Relaxed structures from a DFT study of CH2CC adsorbed on Mo/N-terminated β-Mo2N(001)

They can include metastable forms and reference structures, such as a clean host or a free molecule. Learned potentials proposed many of the starting structures, and made any amorphous part.

A slab (C3H2Mo72N36), relaxed in rev-vdW-DF2 with the first 72 atoms held:
113
Lattice="12.0037 0 0 -3.0009 9.0027 0 0 0 25" pbc="T T F"
Mo 1.511 1.5 6
Mo 7.512 1.5 6
Mo -1.49 4.501 6
Mo 4.511 4.501 6
Mo 1.51 7.502 6
Mo 7.512 7.502 6
N 0.01 0 6.094
N 6.012 0 6.094
N 3.011 3.001 6.094
N 9.013 3.001 6.094
N 0.01 6.002 6.094
N 6.012 6.002 6.094
Mo 4.511 1.5 6.189
Mo 10.513 1.5 6.189
Mo 1.511 4.501 6.189
Mo 7.512 4.501 6.189
Mo -1.49 7.502 6.189
Mo 4.511 7.502 6.189
Mo 3.011 0 7.997
Mo 9.013 0 7.997
Mo 0.01 3.001 7.997
Mo 6.012 3.001 7.997
Mo 3.011 6.002 7.997
Mo 9.013 6.002 7.997
N 1.511 1.5 8.091
N 7.512 1.5 8.091
N -1.49 4.501 8.091
N 4.511 4.501 8.091
N 1.51 7.502 8.091
N 7.512 7.502 8.091
Mo 0.01 0 8.185
Mo 6.012 0 8.185
Mo 3.011 3.001 8.185
Mo 9.013 3.001 8.185
Mo 0.01 6.002 8.185
Mo 6.012 6.002 8.185
Mo 4.511 1.5 9.993
Mo 10.513 1.5 9.993
Mo 1.511 4.501 9.993
Mo 7.512 4.501 9.993
Mo -1.49 7.502 9.993
Mo 4.511 7.502 9.993
N 3.011 0 10.088
N 9.013 0 10.088
N 0.01 3.001 10.088
N 6.012 3.001 10.088
N 3.011 6.002 10.088
N 9.013 6.002 10.088
Mo 1.511 1.5 10.182
Mo 7.512 1.5 10.182
Mo -1.49 4.501 10.182
Mo 4.511 4.501 10.182
Mo 1.51 7.502 10.182
Mo 7.512 7.502 10.182
Mo 0.01 0 11.99
Mo 6.012 0 11.99
Mo 3.011 3.001 11.99
Mo 9.013 3.001 11.99
Mo 0.01 6.002 11.99
Mo 6.012 6.002 11.99
N 4.511 1.5 12.084
N 10.513 1.5 12.084
N 1.511 4.501 12.084
N 7.512 4.501 12.084
N -1.49 7.502 12.084
N 4.511 7.502 12.084
Mo 3.011 0 12.178
Mo 9.013 0 12.178
Mo 0.01 3.001 12.178
Mo 6.012 3.001 12.178
Mo 3.011 6.002 12.178
Mo 9.013 6.002 12.178
N 9.008 2.989 14.035
N 0.001 6.002 14.047
N 5.986 0.023 14.062
N 3.005 3.006 14.052
Mo 4.513 4.511 14.142
Mo 10.498 4.505 14.091
N 5.987 6.027 14.058
N -2.993 8.991 14.06
Mo 1.52 1.482 14.155
Mo 4.452 1.462 14.238
Mo 7.512 1.55 14.198
Mo 7.509 4.48 14.2
Mo 1.49 7.507 14.166
Mo 4.502 7.541 14.247
Mo 7.485 7.508 14.167
Mo 10.492 1.478 14.269
Mo 1.519 4.51 14.257
Mo -1.461 7.528 14.256
Mo 3.019 0.006 15.986
Mo 0.033 2.981 15.963
Mo 2.97 2.999 16.047
Mo 0.069 6.039 16.044
Mo 3.012 6.027 15.981
Mo 6.018 8.999 16.015
Mo 0.007 0.012 16.051
Mo 6.019 0.021 16.053
Mo 6.042 3.094 16.074
Mo 6.078 5.911 16.07
Mo 9.006 5.919 16.116
Mo 8.935 3.08 16.162
N -1.366 4.477 16.162
N 1.523 1.467 16.347
N 4.423 4.514 16.272
N 7.511 7.534 16.322
N 7.515 1.46 16.369
N 1.526 7.544 16.357
C 7.321 4.457 17.083
C 8.514 4.395 17.791
C 9.178 5.504 18.382
H 10.189 5.371 18.772
H 8.57 6.248 18.911

A slab (C3H2Mo72N36), relaxed in rev-vdW-DF2 with the first 72 atoms held:
113
Lattice="12.0037 0 0 -3.0009 9.0027 0 0 0 25" pbc="T T F"
Mo 1.511 1.5 6
Mo 7.512 1.5 6
Mo -1.49 4.501 6
Mo 4.511 4.501 6
Mo 1.51 7.502 6
Mo 7.512 7.502 6
N 0.01 0 6.094
N 6.012 0 6.094
N 3.011 3.001 6.094
N 9.013 3.001 6.094
N 0.01 6.002 6.094
N 6.012 6.002 6.094
Mo 4.511 1.5 6.189
Mo 10.513 1.5 6.189
Mo 1.511 4.501 6.189
Mo 7.512 4.501 6.189
Mo -1.49 7.502 6.189
Mo 4.511 7.502 6.189
Mo 3.011 0 7.997
Mo 9.013 0 7.997
Mo 0.01 3.001 7.997
Mo 6.012 3.001 7.997
Mo 3.011 6.002 7.997
Mo 9.013 6.002 7.997
N 1.511 1.5 8.091
N 7.512 1.5 8.091
N -1.49 4.501 8.091
N 4.511 4.501 8.091
N 1.51 7.502 8.091
N 7.512 7.502 8.091
Mo 0.01 0 8.185
Mo 6.012 0 8.185
Mo 3.011 3.001 8.185
Mo 9.013 3.001 8.185
Mo 0.01 6.002 8.185
Mo 6.012 6.002 8.185
Mo 4.511 1.5 9.993
Mo 10.513 1.5 9.993
Mo 1.511 4.501 9.993
Mo 7.512 4.501 9.993
Mo -1.49 7.502 9.993
Mo 4.511 7.502 9.993
N 3.011 0 10.088
N 9.013 0 10.088
N 0.01 3.001 10.088
N 6.012 3.001 10.088
N 3.011 6.002 10.088
N 9.013 6.002 10.088
Mo 1.511 1.5 10.182
Mo 7.512 1.5 10.182
Mo -1.49 4.501 10.182
Mo 4.511 4.501 10.182
Mo 1.51 7.502 10.182
Mo 7.512 7.502 10.182
Mo 0.01 0 11.99
Mo 6.012 0 11.99
Mo 3.011 3.001 11.99
Mo 9.013 3.001 11.99
Mo 0.01 6.002 11.99
Mo 6.012 6.002 11.99
N 4.511 1.5 12.084
N 10.513 1.5 12.084
N 1.511 4.501 12.084
N 7.512 4.501 12.084
N -1.49 7.502 12.084
N 4.511 7.502 12.084
Mo 3.011 0 12.178
Mo 9.013 0 12.178
Mo 0.01 3.001 12.178
Mo 6.012 3.001 12.178
Mo 3.011 6.002 12.178
Mo 9.013 6.002 12.178
N 9.012 3.004 14.047
N 0.006 6.014 14.032
N 0.008 0.017 14.059
N 3.031 2.982 14.053
Mo -1.477 4.493 14.079
Mo 4.508 4.495 14.145
N 6.017 6 14.054
N 3.032 8.977 14.067
Mo 4.512 1.45 14.245
Mo 1.553 1.488 14.151
Mo 7.537 1.492 14.168
Mo 10.469 1.474 14.249
Mo 1.495 4.515 14.211
Mo 1.498 7.457 14.205
Mo 4.563 7.536 14.243
Mo 7.501 7.521 14.16
Mo 7.505 4.503 14.261
Mo -1.474 7.542 14.272
Mo -0.01 0.027 16.049
Mo 3.007 0.02 16.017
Mo 6.016 2.976 15.974
Mo 8.941 2.968 16.048
Mo 9.006 6.028 15.958
Mo 6.007 8.999 15.987
Mo 0.051 3.128 16.117
Mo 2.945 3.1 16.064
N 10.394 4.514 16.148
Mo 2.99 5.919 16.072
Mo 6.044 6.01 16.05
Mo 3.005 8.987 16.057
Mo 0.082 5.948 16.157
N 1.515 1.469 16.321
N 4.6 4.487 16.275
N 7.505 7.536 16.346
N 7.494 1.457 16.361
N 1.517 7.537 16.357
C 1.679 4.475 17.063
C 0.493 4.417 17.784
C -0.16 5.503 18.423
H -1.181 5.365 18.788
H 0.449 6.211 18.997
